Relaxed surfaces of MgSi2BeN4 (I-4)

Miller indices refer to the conventional cell with roughly a = 4.3 Å, c = 8.2 Å. A slab's termination, or an adsorbate's site, needn't be the most stable one. Unless it was free, the lattice is the bulk crystal's, which may come from another functional.

A (110) slab (4 Be, 4 Mg, 16 N and 8 Si atoms), relaxed in r2SCAN with the first 16 atoms held:
32
Lattice="5.0964 0 0 -1.47 4.8798 0 0 0 25.1701" pbc="T T F"
Mg 0 0 10.248
N 0.125 2.003 10.2
Si 1.813 2.44 10.248
N 1.745 4.182 10.297
N 2.662 1.749 11.606
Si 2.548 0 11.768
Be -0.735 2.44 11.768
N -0.563 4.266 11.93
N 1.939 4.443 13.24
Si 0 0 13.288
N -0.068 1.742 13.336
Mg 1.813 2.44 13.288
N -0.621 4.189 14.646
Be 2.548 0 14.808
Si -0.735 2.44 14.808
N 2.72 1.826 14.97
Mg 1.821 2.389 7.132
N 1.861 4.359 7.195
N -0.034 1.717 7.317
Si 4.815 0.082 7.478
N -0.621 4.181 8.499
Si 4.359 2.434 8.721
Be 1.056 4.846 8.663
N 2.718 1.822 8.871
N 0.136 1.985 16.266
Mg 5.085 0.002 16.418
Si 1.821 2.422 16.364
N 1.787 4.16 16.354
Si 2.359 0.044 17.619
Be 4.265 2.574 17.604
N 2.708 1.715 17.702
N -0.481 4.12 18.025

A (100) slab (5 Be, 5 Mg, 20 N and 10 Si atoms), relaxed in r2SCAN:
40
Lattice="4.299 0 0 0 8.1811 0 0 0 25.2287" pbc="T T F"
Mg 3.876 7.188 6.921
N 1.553 7.585 7.22
N 3.142 5.348 7.407
Be 1.359 0.573 8.216
Si 2.091 6.346 8.378
Si 4.059 4.484 8.485
N 0.969 5.369 9.249
N 3.557 3.134 9.258
N 3.107 7.212 9.493
N 1.086 1.089 9.602
Si 0.011 2.12 10.444
Mg 2.123 4.099 10.402
Si 2.173 0.083 10.505
Be 4.27 6.318 10.518
N 3.126 1.229 11.394
N 1.225 7.172 11.496
N 0.932 3.066 11.619
N 3.292 5.237 11.667
Mg 0 0.139 12.614
Be 2.15 2.152 12.614
Si 0 4.158 12.614
Si 2.15 6.186 12.614
N 3.367 3.066 13.61
N 1.007 5.237 13.562
N 3.074 7.172 13.732
N 1.173 1.229 13.834
Si 2.126 0.083 14.724
Be 0.029 6.318 14.711
Si 4.289 2.12 14.785
Mg 2.176 4.099 14.827
N 3.213 1.089 15.626
N 1.192 7.212 15.735
N 0.742 3.134 15.97
N 3.33 5.369 15.979
Si 0.24 4.484 16.744
Si 2.208 6.346 16.85
Be 2.94 0.573 17.013
N 1.157 5.348 17.821
N 2.746 7.585 18.009
Mg 0.423 7.188 18.308

A (102) slab (7 Be, 7 Mg, 28 N and 14 Si atoms), relaxed in r2SCAN with the first 24 atoms held:
56
Lattice="4.299 0 0 0 11.8684 0 0 0 23.4717" pbc="T T F"
N 1.224 2.608 10.123
Si 2.15 1.115 10.231
Si 2.15 4.082 10.231
Be 2.15 7.049 10.231
N 0.926 8.425 10.234
Mg 2.15 10.016 10.231
N 0.994 11.657 10.18
N 1.155 5.507 10.385
N 3.373 6.985 11.605
N 3.075 0.934 11.716
Mg 0 2.525 11.712
N 3.144 4.166 11.661
Si 0 5.492 11.712
Si 0 8.459 11.712
Be 0 11.426 11.712
N 3.305 9.884 11.867
N 0.994 8.543 13.143
N 1.224 11.362 13.087
Si 2.15 0.968 13.194
Be 2.15 3.935 13.194
N 0.926 5.311 13.198
Mg 2.15 6.902 13.194
Si 2.15 9.869 13.194
N 1.155 2.393 13.348
N 1.46 5.703 7.122
Mg 2.073 1.219 7.191
N 0.923 2.877 7.218
N 1.076 11.433 7.349
N 1.129 8.596 7.417
Si 1.933 4.118 7.492
Si 2.005 7.204 7.541
Be 1.949 10.129 7.556
N 3.351 10.086 8.621
Be 0.007 2.576 8.707
Mg 0.002 5.607 8.67
N 3.204 7.274 8.713
Si 4.291 8.653 8.732
Si 0.05 11.581 8.668
N 3.101 4.039 8.751
N 3.31 1.133 8.851
N 3.141 1.058 14.618
N 3.374 3.876 14.646
Si 0.028 2.361 14.739
Si 0.033 5.292 14.717
Be 4.263 8.329 14.659
N 3.149 9.627 14.654
N 3.363 6.796 14.881
Mg 0.009 11.339 14.887
Be 1.93 0.876 15.948
Si 1.977 6.834 15.879
Si 2.021 9.754 15.937
N 0.911 2.118 16.147
N 1.136 5.426 16.057
N 1.204 8.289 16.12
Mg 2.102 3.655 16.23
N 1.476 11.211 16.334

A (112) slab (5 Be, 5 Mg, 20 N and 10 Si atoms), relaxed in r2SCAN with the first 16 atoms held:
40
Lattice="5.0964 0 0 0 6.0798 0 0 0 26.5259" pbc="T T F"
N 0.621 1.682 12.046
N 3.351 6.031 12.04
N 0.563 4.398 12.124
N 3.158 3.088 12.3
Mg 1.47 0 12.737
Be 4.018 1.52 12.737
Si 1.47 3.04 12.737
Si 4.018 4.56 12.737
N 1.538 2.992 14.48
N 3.904 4.722 14.486
N 3.846 1.358 14.564
N 1.345 0.048 14.74
Si 4.753 0 15.177
Si 2.205 1.52 15.177
Mg 4.753 3.04 15.177
Be 2.205 4.56 15.177
N 2.063 0.07 7.258
N 4.208 4.315 7.346
N 1.762 3.076 7.464
Mg 0.049 6.069 7.475
Si 2.582 4.622 7.831
Be 2.2 1.475 8.016
Si 0.231 3.355 8.032
N 2.397 4.723 9.649
N 4.931 0.081 9.745
N 2.344 1.374 9.746
N 0.047 2.965 9.655
Si 0.71 1.493 10.314
Mg 3.249 3.056 10.29
Be 0.765 4.633 10.323
Si 3.264 6.077 10.283
N 4.796 6.042 16.907
N 2.132 1.679 17.04
N 4.649 2.83 17.065
N 1.848 4.399 17.069
Be 0.459 1.477 17.199
Si 0.141 4.428 17.61
Si 3.027 3.22 17.655
Mg 2.951 5.988 17.845
N 3.881 4.372 18.757
